Relaxed surfaces of Cs3Ga13As10 (Pm-3)

Miller indices refer to the conventional cell with roughly a = 10.7 Å. A slab's termination, or an adsorbate's site, needn't be the most stable one. Unless it was free, the lattice is the bulk crystal's, which may come from another functional.

A (111) slab (40 As, 12 Cs and 52 Ga atoms), relaxed in r2SCAN+rVV10:
104
Lattice="15.2625 0 0 7.6312 13.2177 0 0 0 29.5268" pbc="T T F"
Ga 0 0 9.039
As 12.892 0.414 9.005
As 1.544 1.846 9.005
As 8.458 10.958 9.005
As 15.403 5.523 9.46
As 12.344 10.334 9.46
As 18.04 10.578 9.46
Cs 9.426 1.201 9.824
Cs 3.959 4.454 9.824
Cs 9.509 7.562 9.824
Ga 13.223 6.381 9.931
Ga 18.387 8.261 9.931
Ga 14.177 11.794 9.931
Ga 5.736 0.941 10.318
Ga 11.579 4.497 10.318
Ga 5.578 7.779 10.318
Ga 15.324 3.266 10.438
Ga 10.429 11.531 10.438
Ga 20.034 11.638 10.438
As 3.185 0.775 10.502
As 12.999 2.371 10.502
As 6.71 10.072 10.502
As 7.631 4.406 11.015
Ga 16.599 6.892 11.126
Ga 12.932 8.614 11.126
Ga 16.257 10.929 11.126
As 15.262 8.812 11.995
Ga 6.796 2.352 12.124
Ga 9.827 4.71 12.124
Ga 6.27 6.156 12.124
Ga 2.819 1.618 12.789
Ga 12.451 1.632 12.789
As 16.155 3.202 12.797
Ga 7.623 9.967 12.789
As 9.958 10.844 12.797
As 19.674 12.389 12.797
Ga 17.205 5.52 13.142
Ga 11.44 8.776 13.142
Ga 17.142 12.14 13.142
Cs 13.318 5.54 13.327
Cs 19.068 8.764 13.327
Cs 13.401 12.131 13.327
Ga 8.565 1.206 13.577
As 4.838 2.759 13.62
As 10.454 2.81 13.62
Ga 4.393 5.197 13.577
Ga 9.935 6.815 13.577
As 7.602 7.648 13.62
As 14.37 2.18 14.279
As 21.452 11.355 14.279
As 9.965 12.9 14.279
Ga 15.262 8.812 14.445
Ga 0 0 15.082
As 16.155 6.632 15.248
As 12.929 9.129 15.248
As 16.704 10.674 15.248
As 7.661 1.163 15.907
Ga 5.327 1.997 15.95
Ga 10.869 3.615 15.95
As 4.808 6.002 15.907
As 10.425 6.053 15.907
Ga 6.697 7.606 15.95
Cs 11.457 0.048 16.2
Cs 1.944 3.272 16.2
Cs 9.493 9.898 16.2
Ga 3.822 0.036 16.385
Ga 13.32 3.292 16.385
Ga 5.751 9.889 16.385
As 14.37 5.609 16.73
Ga 12.444 7.193 16.738
Ga 18.074 7.18 16.738
As 18.482 9.64 16.73
As 12.935 11.186 16.73
Ga 15.27 12.062 16.738
Ga 8.992 2.656 17.402
Ga 5.435 4.102 17.402
Ga 8.466 6.46 17.402
As 0 0 17.532
Ga 2.331 0.197 18.4
Ga 13.926 1.92 18.4
Ga 6.637 11.1 18.4
As 7.631 4.406 18.512
As 17.526 6.441 19.025
As 12.078 8.037 19.025
As 16.184 11.957 19.025
Ga 15.201 5.545 19.089
Ga 18.122 10.392 19.089
Ga 12.465 10.498 19.089
Ga 9.684 1.032 19.209
Ga 3.683 4.315 19.209
Ga 9.526 7.87 19.209
Ga 12.138 0.551 19.595
Ga 2.04 2.431 19.595
Ga 8.716 10.236 19.595
Cs 5.753 1.249 19.703
Cs 11.304 4.358 19.703
Cs 5.837 7.61 19.703
As 15.122 3.288 20.066
As 20.116 11.452 20.066
As 10.549 11.695 20.066
As 13.719 6.966 20.522
As 17.633 8.398 20.522
Ga 15.262 8.812 20.487
As 14.436 11.072 20.522
